Relaxed structures: Fm-3m GeTe(110) on R-3c AlF3(10-14)

4 cells of GeTe(110) on 3 of AlF3(10-14), with [1-10] along [3-2-1-1]; the film is strained by +0.9% and −1.2% in the plane and +0.0% along its normal. The learned potential PET-MAD placed the film on the substrate, for up to three pairs of terminations. DFT then relaxed up to 6 Å on each side of the interface, with the rest of the substrate held and the rest of the film rigid, and the same atoms of each slab alone.

The strained slab of Fm-3m GeTe(110) alone (44 Ge and 44 Te atoms), relaxed in r2SCAN+rVV10:
88
Lattice="4.7951 6.9255 0 -9.5902 6.9255 0 0 0 34.56" pbc="T T F"
Te -4.769 6.962 6.749
Te 2.424 6.962 6.749
Te -2.372 10.425 6.749
Te 0.026 3.499 6.751
Ge -2.583 5.407 7.007
Ge -7.378 8.871 7.009
Ge -0.185 8.87 7.007
Ge -4.98 12.333 7.007
Ge -1.284 1.863 8.641
Ge -6.079 5.326 8.641
Ge 1.117 5.326 8.64
Ge -3.679 8.788 8.641
Te -1.183 6.985 8.85
Te -3.583 3.524 8.85
Te -8.378 6.986 8.851
Te -5.978 10.448 8.85
Te -0.005 3.525 11.007
Te -4.801 6.987 11.008
Te 2.392 6.987 11.007
Te -2.403 10.45 11.008
Ge -2.579 5.421 11.123
Ge -7.374 8.883 11.123
Ge -0.182 8.884 11.123
Ge -4.977 12.346 11.123
Ge -1.229 1.827 13.079
Te -3.627 3.559 13.079
Ge -6.024 5.29 13.079
Ge 1.169 5.29 13.079
Te -8.422 7.022 13.079
Te -1.229 7.022 13.079
Ge -3.627 8.753 13.079
Te -6.024 10.484 13.079
Te -0.03 3.559 15.181
Ge -2.428 5.29 15.181
Te -4.825 7.022 15.181
Te 2.367 7.022 15.181
Ge -7.223 8.753 15.181
Ge -0.03 8.753 15.181
Te -2.428 10.484 15.181
Ge -4.825 12.216 15.181
Ge -1.229 1.827 17.283
Te -3.627 3.559 17.283
Ge -6.024 5.29 17.283
Ge 1.169 5.29 17.283
Te -8.422 7.022 17.283
Te -1.229 7.022 17.283
Ge -3.627 8.753 17.283
Te -6.024 10.484 17.283
Te -0.03 3.559 19.385
Ge -2.428 5.29 19.385
Te -4.825 7.022 19.385
Te 2.367 7.022 19.385
Ge -7.223 8.753 19.385
Ge -0.03 8.753 19.385
Te -2.428 10.484 19.385
Ge -4.825 12.216 19.385
Ge -1.229 1.827 21.487
Te -3.627 3.559 21.487
Ge -6.024 5.29 21.487
Ge 1.169 5.29 21.487
Te -8.422 7.022 21.487
Te -1.229 7.022 21.487
Ge -3.627 8.753 21.487
Te -6.024 10.484 21.487
Ge -2.558 5.402 23.437
Ge -7.353 8.865 23.437
Ge -0.16 8.865 23.437
Ge -4.956 12.328 23.437
Te 0.014 3.515 23.522
Te -4.781 6.978 23.522
Te 2.412 6.978 23.522
Te -2.383 10.44 23.522
Te -3.572 3.516 25.71
Te -8.367 6.979 25.71
Te -1.174 6.979 25.71
Te -5.969 10.441 25.71
Ge -1.277 1.863 25.949
Ge -6.072 5.326 25.949
Ge 1.121 5.326 25.949
Ge -3.674 8.789 25.949
Ge -2.55 5.386 27.547
Ge -7.345 8.848 27.547
Ge -0.152 8.848 27.547
Ge -4.947 12.311 27.547
Te 0.037 3.498 27.832
Te -4.758 6.96 27.832
Te 2.435 6.96 27.832
Te -2.361 10.423 27.832

The interface (48 Al, 144 F, 44 Ge and 44 Te atoms), relaxed in r2SCAN+rVV10:
280
Lattice="4.7951 6.9255 0 -9.5902 6.9255 0 0 0 57.6" pbc="T T F"
F -1.966 4.644 6.762
F 2.829 4.644 6.762
F -7.792 8.148 6.825
F -2.997 8.148 6.825
F 1.798 8.148 6.825
F -1.966 11.57 6.762
Al -2.4 4.487 8.333
Al 2.395 4.487 8.333
Al -7.208 7.962 8.348
Al -2.413 7.962 8.348
Al 2.382 7.962 8.348
Al -2.4 11.413 8.333
F -1.89 2.762 8.466
F -7.676 6.228 8.469
F -2.881 6.228 8.469
F 1.914 6.228 8.469
F -6.686 9.688 8.466
F -1.89 9.688 8.466
F -3.899 4.067 9.2
F 0.896 4.067 9.2
F -5.689 7.54 9.198
F -0.893 7.54 9.198
F 3.902 7.54 9.198
F -3.899 10.992 9.2
F -6.201 4.794 9.779
F -1.406 4.794 9.779
F -8.18 8.264 9.806
F -3.385 8.264 9.806
F 1.41 8.264 9.806
F -6.201 11.719 9.779
Al -0.01 0.865 10.767
F -0.499 2.599 10.797
Al -4.788 4.33 10.762
Al 0.007 4.33 10.762
F -4.29 6.067 10.785
F 0.505 6.067 10.785
Al -4.806 7.79 10.767
Al -0.011 7.79 10.767
F -5.294 9.525 10.797
F -0.499 9.525 10.797
Al -4.788 11.255 10.762
F -4.29 12.992 10.785
F -3.332 3.915 11.737
F 1.463 3.915 11.737
F -6.263 7.362 11.73
F -1.468 7.362 11.73
F 3.327 7.362 11.73
F -3.332 10.84 11.737
F -5.745 4.593 12.272
F -0.95 4.593 12.272
F -8.654 8.051 12.281
F -3.859 8.051 12.281
F 0.936 8.051 12.281
F -5.745 11.519 12.272
F -1.913 2.445 13.259
Al -2.398 4.176 13.259
Al 2.398 4.176 13.259
F -7.677 5.907 13.259
F -2.882 5.907 13.259
F 1.913 5.907 13.259
Al -7.193 7.639 13.259
Al -2.398 7.639 13.259
Al 2.398 7.639 13.259
F -6.708 9.37 13.259
F -1.913 9.37 13.259
Al -2.398 11.101 13.259
F -3.839 3.769 14.254
F 0.956 3.769 14.254
F -5.752 7.232 14.254
F -0.956 7.232 14.254
F 3.839 7.232 14.254
F -3.839 10.695 14.254
F -1.441 4.44 14.758
F -8.149 7.903 14.758
F -3.354 7.903 14.758
F 1.441 7.903 14.758
F -6.236 11.366 14.758
F -1.441 11.366 14.758
Al 0 0.571 15.753
F -0.484 2.302 15.753
Al -4.795 4.033 15.753
Al 0 4.033 15.753
F -4.311 5.765 15.753
F 0.485 5.765 15.753
Al -4.795 7.496 15.753
Al 0 7.496 15.753
F -5.28 9.227 15.753
F -0.484 9.228 15.753
Al -4.795 10.959 15.753
F -4.311 12.69 15.753
F -3.354 3.627 16.748
F 1.441 3.627 16.748
F -6.236 7.089 16.748
F -1.441 7.089 16.748
F 3.354 7.089 16.748
F -3.354 10.552 16.748
F -5.752 4.298 17.252
F -0.956 4.298 17.252
F -8.634 7.76 17.252
F -3.839 7.76 17.252
F 0.957 7.76 17.252
F -5.752 11.223 17.252
F -1.913 2.159 18.247
Al -2.398 3.891 18.247
Al 2.398 3.891 18.247
F -7.677 5.622 18.247
F -2.882 5.622 18.247
F 1.913 5.622 18.247
Al -7.193 7.354 18.247
Al -2.398 7.354 18.247
Al 2.398 7.354 18.247
F -6.708 9.085 18.247
F -1.913 9.085 18.247
Al -2.398 10.816 18.247
F -3.839 3.484 19.243
F 0.957 3.484 19.243
F -5.752 6.947 19.243
F -0.956 6.947 19.243
F 3.839 6.947 19.243
F -3.839 10.409 19.243
F -1.441 4.155 19.747
F -8.149 7.618 19.747
F -3.354 7.618 19.747
F 1.441 7.618 19.747
F -6.236 11.08 19.747
F -1.441 11.08 19.747
Al 0 0.285 20.742
F -0.484 2.017 20.742
Al -4.795 3.748 20.742
Al 0 3.748 20.742
F -4.311 5.479 20.742
F 0.484 5.479 20.742
Al -4.795 7.211 20.742
Al 0 7.211 20.742
F -5.28 8.942 20.742
F -0.485 8.942 20.742
Al -4.795 10.674 20.742
F -4.311 12.405 20.742
F -3.328 3.339 21.72
F 1.474 3.342 21.7
F -6.26 6.807 21.712
F -1.469 6.812 21.722
F 3.318 6.806 21.707
F -3.344 10.27 21.755
F -0.915 4.008 22.265
F -8.653 7.484 22.258
F -3.868 7.479 22.264
F 0.925 7.476 22.265
F -0.923 10.923 22.275
F -5.725 10.956 22.262
F -1.902 1.856 23.231
Al -2.357 3.598 23.238
Al 2.416 3.61 23.214
F -2.883 5.319 23.231
F 1.878 5.328 23.211
Al -7.205 7.079 23.229
Al -2.431 7.062 23.246
Al 2.365 7.061 23.232
F -6.682 8.807 23.217
F -1.906 8.785 23.244
F -2.857 12.26 23.23
Al -2.363 10.53 23.266
F 0.958 3.145 24.117
F -5.746 6.644 24.149
F -3.805 3.181 24.183
F -0.978 6.612 24.178
F 3.808 6.628 24.163
F -3.76 10.087 24.283
F -1.436 3.823 24.804
F -3.338 7.282 24.814
F 1.451 7.291 24.807
F -8.129 7.376 24.768
F -6.27 10.797 24.773
F -1.419 10.778 24.821
F -4.205 12.141 25.478
Al 0.116 3.392 25.645
Al 4.751 6.89 25.632
F -0.52 1.703 25.652
Al -4.68 3.439 25.686
F -4.32 5.206 25.739
F 0.482 5.157 25.668
Al -4.901 6.913 25.674
Al -0.08 6.879 25.665
F -5.162 8.682 25.677
F -0.466 8.651 25.653
Al -4.794 10.448 25.692
F 1.2 3.023 26.842
F -6.044 6.663 26.843
F 3.836 6.491 26.948
F -3.658 3.11 26.95
F -1.044 6.619 26.985
F -4.48 10.482 27.302
Te -1.187 1.494 29.638
Te -5.995 4.825 29.603
Te 1.222 4.936 29.631
Te -3.592 8.278 29.588
Ge -8.602 6.83 29.83
Ge -6.2 10.253 29.844
Ge -3.785 3.319 29.947
Ge -1.388 6.768 29.943
Ge -0.1 3.278 31.541
Ge -4.905 6.704 31.507
Ge 2.292 6.733 31.537
Ge -2.507 10.166 31.502
Te -7.212 8.37 31.709
Te -4.798 11.85 31.675
Te -2.41 4.918 31.793
Te -0.012 8.379 31.786
Te -1.204 1.472 33.895
Te -6.027 4.891 33.876
Te 1.206 4.933 33.895
Te -3.625 8.351 33.882
Ge -3.796 3.341 34.013
Ge -8.575 6.826 33.997
Ge -1.395 6.802 34.013
Ge -6.172 10.283 34.004
Ge -0.03 3.205 35.964
Te -2.428 4.937 35.964
Ge -4.825 6.668 35.964
Ge 2.368 6.668 35.964
Te -7.223 8.399 35.964
Te -0.03 8.399 35.964
Ge -2.428 10.131 35.964
Te -4.825 11.862 35.964
Te -1.229 1.474 38.066
Ge -3.626 3.205 38.066
Te -6.024 4.937 38.066
Te 1.169 4.937 38.066
Ge -8.422 6.668 38.066
Ge -1.229 6.668 38.066
Te -3.626 8.399 38.066
Ge -6.024 10.131 38.066
Ge -0.03 3.205 40.168
Te -2.428 4.937 40.168
Ge -4.825 6.668 40.168
Ge 2.368 6.668 40.168
Te -7.223 8.399 40.168
Te -0.03 8.399 40.168
Ge -2.428 10.131 40.168
Te -4.825 11.862 40.168
Te -1.229 1.474 42.27
Ge -3.626 3.205 42.27
Te -6.024 4.937 42.27
Te 1.169 4.937 42.27
Ge -8.422 6.668 42.27
Ge -1.229 6.668 42.27
Te -3.626 8.399 42.27
Ge -6.024 10.131 42.27
Ge -0.03 3.205 44.373
Te -2.428 4.937 44.373
Ge -4.825 6.668 44.373
Ge 2.368 6.668 44.373
Te -7.223 8.399 44.373
Te -0.03 8.399 44.373
Ge -2.428 10.131 44.373
Te -4.825 11.862 44.373
Ge -3.757 3.317 46.322
Ge -8.552 6.78 46.322
Ge -1.359 6.78 46.322
Ge -6.154 10.243 46.322
Te -1.184 1.43 46.407
Te -5.979 4.893 46.407
Te 1.213 4.893 46.407
Te -3.582 8.355 46.407
Te -2.373 4.894 48.595
Te -7.168 8.357 48.595
Te 0.025 8.357 48.595
Te -4.77 11.819 48.595
Ge -0.078 3.241 48.834
Ge -4.873 6.704 48.834
Ge 2.32 6.704 48.834
Ge -2.475 10.166 48.834
Ge -3.748 3.301 50.432
Ge -8.544 6.763 50.432
Ge -1.351 6.763 50.432
Ge -6.146 10.226 50.432
Te -1.162 1.413 50.718
Te -5.957 4.875 50.718
Te 1.236 4.875 50.718
Te -3.559 8.338 50.718

The interface (48 Al, 144 F, 44 Ge and 44 Te atoms), relaxed in r2SCAN+rVV10:
280
Lattice="4.7951 6.9255 0 -9.5902 6.9255 0 0 0 57.6" pbc="T T F"
F -7.52 8.033 6.749
F -2.725 8.033 6.749
F 2.07 8.033 6.749
F -6.388 4.782 6.986
F -1.593 4.782 6.986
F 3.202 4.782 6.986
Al -2.384 4.502 8.417
Al 2.411 4.502 8.417
Al -7.21 7.926 8.36
Al -2.415 7.926 8.36
Al 2.38 7.926 8.36
Al -2.384 11.427 8.417
F -1.961 2.754 8.48
F -7.77 6.205 8.5
F -2.975 6.205 8.5
F 1.82 6.205 8.5
F -6.757 9.68 8.48
F -1.961 9.68 8.48
F -3.915 4.073 9.254
F 0.88 4.073 9.254
F -5.715 7.532 9.255
F -0.92 7.532 9.255
F 3.875 7.532 9.255
F -3.915 10.998 9.254
F -8.21 8.252 9.807
F -3.415 8.252 9.807
F 1.381 8.252 9.807
F -6.23 4.785 9.886
F -1.435 4.785 9.886
F -6.23 11.711 9.886
Al -0.018 0.862 10.819
F -0.512 2.594 10.838
Al -4.783 4.321 10.83
Al 0.012 4.321 10.83
Al -4.813 7.787 10.819
Al -0.018 7.787 10.819
F -5.307 9.52 10.838
F -0.512 9.52 10.838
Al -4.783 11.247 10.83
F -4.305 6.06 10.852
F 0.49 6.06 10.852
F -4.305 12.986 10.852
F -3.314 3.909 11.788
F 1.481 3.909 11.788
F -6.276 7.38 11.787
F -1.481 7.38 11.787
F 3.314 7.38 11.787
F -3.314 10.834 11.788
F -5.738 4.587 12.343
F -0.943 4.587 12.343
F -8.633 8.061 12.317
F -3.838 8.061 12.317
F 0.957 8.061 12.317
F -5.738 11.512 12.343
F -1.913 2.445 13.323
Al -2.398 4.176 13.323
Al 2.398 4.176 13.323
F -7.677 5.907 13.323
F -2.882 5.907 13.323
F 1.913 5.907 13.323
Al -7.193 7.639 13.323
Al -2.398 7.639 13.323
Al 2.398 7.639 13.323
F -6.708 9.37 13.323
F -1.913 9.37 13.323
Al -2.398 11.101 13.323
F -3.839 3.769 14.318
F 0.956 3.769 14.318
F -5.752 7.232 14.318
F -0.956 7.232 14.318
F 3.839 7.232 14.318
F -3.839 10.695 14.318
F -1.441 4.44 14.822
F -8.149 7.903 14.822
F -3.354 7.903 14.822
F 1.441 7.903 14.822
F -6.236 11.366 14.822
F -1.441 11.366 14.822
Al 0 0.571 15.817
F -0.484 2.302 15.817
Al -4.795 4.033 15.817
Al 0 4.033 15.817
F -4.311 5.765 15.817
F 0.485 5.765 15.817
Al -4.795 7.496 15.817
Al 0 7.496 15.817
F -5.28 9.227 15.817
F -0.484 9.228 15.817
Al -4.795 10.959 15.817
F -4.311 12.69 15.817
F -3.354 3.627 16.813
F 1.441 3.627 16.813
F -6.236 7.089 16.813
F -1.441 7.089 16.813
F 3.354 7.089 16.813
F -3.354 10.552 16.813
F -5.752 4.298 17.317
F -0.956 4.298 17.317
F -8.634 7.76 17.317
F -3.839 7.76 17.317
F 0.957 7.76 17.317
F -5.752 11.223 17.317
F -1.913 2.159 18.312
Al -2.398 3.891 18.312
Al 2.398 3.891 18.312
F -7.677 5.622 18.312
F -2.882 5.622 18.312
F 1.913 5.622 18.312
Al -7.193 7.354 18.312
Al -2.398 7.354 18.312
Al 2.398 7.354 18.312
F -6.708 9.085 18.312
F -1.913 9.085 18.312
Al -2.398 10.816 18.312
F -3.839 3.484 19.307
F 0.957 3.484 19.307
F -5.752 6.947 19.307
F -0.956 6.947 19.307
F 3.839 6.947 19.307
F -3.839 10.409 19.307
F -1.441 4.155 19.811
F -8.149 7.618 19.811
F -3.354 7.618 19.811
F 1.441 7.618 19.811
F -6.236 11.08 19.811
F -1.441 11.08 19.811
Al 0 0.285 20.806
F -0.484 2.017 20.806
Al -4.795 3.748 20.806
Al 0 3.748 20.806
F -4.311 5.479 20.806
F 0.484 5.479 20.806
Al -4.795 7.211 20.806
Al 0 7.211 20.806
F -5.28 8.942 20.806
F -0.485 8.942 20.806
Al -4.795 10.674 20.806
F -4.311 12.405 20.806
F -3.313 10.265 21.745
F -3.36 3.342 21.838
F 1.464 3.344 21.793
F -6.27 6.803 21.765
F -1.473 6.806 21.761
F 3.349 6.812 21.826
F -0.937 3.993 22.335
F -8.662 7.482 22.33
F -3.864 7.486 22.317
F 0.931 7.468 22.333
F -5.714 10.939 22.327
F -0.928 10.96 22.321
F -1.926 1.859 23.34
Al -2.377 3.606 23.349
Al 2.443 3.6 23.311
F -2.882 5.33 23.293
F 1.922 5.32 23.31
Al -7.217 7.058 23.288
Al -2.415 7.072 23.282
Al 2.358 7.062 23.342
F -6.703 8.782 23.297
F -1.885 8.797 23.274
Al -2.378 10.528 23.265
F -2.91 12.251 23.28
F -5.757 6.617 24.2
F -0.952 6.642 24.195
F -3.849 10.072 24.153
F 1.002 3.193 24.262
F 3.778 6.619 24.348
F -3.766 3.164 24.399
F -3.337 7.37 24.82
F -1.487 10.809 24.826
F -1.422 3.892 24.891
F -8.112 7.291 24.872
F 1.414 7.28 24.892
F -6.213 10.737 24.873
F -4.183 5.211 25.605
F -0.482 1.753 25.669
Al 0.103 3.455 25.749
Al -4.838 6.879 25.683
Al -4.646 10.313 25.702
Al -4.842 3.532 25.795
F 0.459 5.223 25.838
Al -0.168 6.911 25.754
Al 4.78 6.922 25.77
F -5.285 8.628 25.767
F -0.392 8.68 25.785
F -4.355 12.083 25.766
F -1.402 6.61 26.823
F -3.454 9.932 26.793
F -5.853 6.464 26.921
F 1.098 3.132 27.034
F 4.156 6.821 27.294
F -4.728 3.599 27.434
Te 0.605 7.876 29.543
Te -1.798 4.427 29.554
Te -6.623 7.985 29.684
Te -4.226 11.409 29.669
Ge -4.436 6.404 29.844
Ge -2.036 9.836 29.838
Ge 0.389 2.874 29.94
Ge 2.784 6.318 29.928
Ge -3.116 2.835 31.46
Ge -0.728 6.283 31.463
Ge -7.923 6.311 31.568
Ge -5.524 9.767 31.577
Te -5.419 4.494 31.678
Te -3.029 7.948 31.712
Te -0.649 1.008 31.772
Te 1.75 4.481 31.793
Te -1.857 4.473 33.862
Te 0.536 7.944 33.876
Te -6.631 7.954 33.907
Te -4.237 11.429 33.908
Ge 0.371 2.918 34.014
Ge -4.403 6.393 34.003
Ge 2.76 6.388 34.012
Ge -2.017 9.856 34.005
Te -0.664 1.051 35.965
Ge -3.061 2.783 35.965
Te -5.459 4.514 35.965
Te 1.734 4.514 35.965
Ge -7.856 6.245 35.965
Ge -0.664 6.245 35.965
Te -3.061 7.977 35.965
Ge -5.459 9.708 35.965
Ge 0.535 2.783 38.067
Te -1.862 4.514 38.067
Ge -4.26 6.245 38.067
Ge 2.933 6.245 38.067
Te -6.658 7.977 38.067
Te 0.535 7.977 38.067
Ge -1.862 9.708 38.067
Te -4.26 11.44 38.067
Te -0.664 1.051 40.169
Ge -3.061 2.783 40.169
Te -5.459 4.514 40.169
Te 1.734 4.514 40.169
Ge -7.856 6.245 40.169
Ge -0.664 6.245 40.169
Te -3.061 7.977 40.169
Ge -5.459 9.708 40.169
Ge 0.535 2.783 42.271
Te -1.862 4.514 42.271
Ge -4.26 6.245 42.271
Ge 2.933 6.245 42.271
Te -6.658 7.977 42.271
Te 0.535 7.977 42.271
Ge -1.862 9.708 42.271
Te -4.26 11.44 42.271
Te -0.664 1.051 44.373
Ge -3.061 2.783 44.373
Te -5.459 4.514 44.373
Te 1.734 4.514 44.373
Ge -7.856 6.245 44.373
Ge -0.664 6.245 44.373
Te -3.061 7.977 44.373
Ge -5.459 9.708 44.373
Ge 0.405 2.895 46.323
Ge -4.39 6.357 46.323
Ge 2.803 6.357 46.323
Ge -1.993 9.82 46.323
Te -1.818 4.47 46.408
Te -6.613 7.933 46.408
Te 0.58 7.933 46.408
Te -4.215 11.396 46.408
Te -0.609 1.008 48.596
Te -5.404 4.471 48.596
Te 1.789 4.471 48.596
Te -3.006 7.934 48.596
Ge -3.109 2.818 48.835
Ge -7.904 6.281 48.835
Ge -0.711 6.281 48.835
Ge -5.506 9.744 48.835
Ge 0.413 2.878 50.433
Ge -4.382 6.341 50.433
Ge 2.811 6.341 50.433
Ge -1.984 9.803 50.433
Te -1.795 4.453 50.718
Te -6.59 7.915 50.718
Te 0.602 7.915 50.718
Te -4.193 11.378 50.718
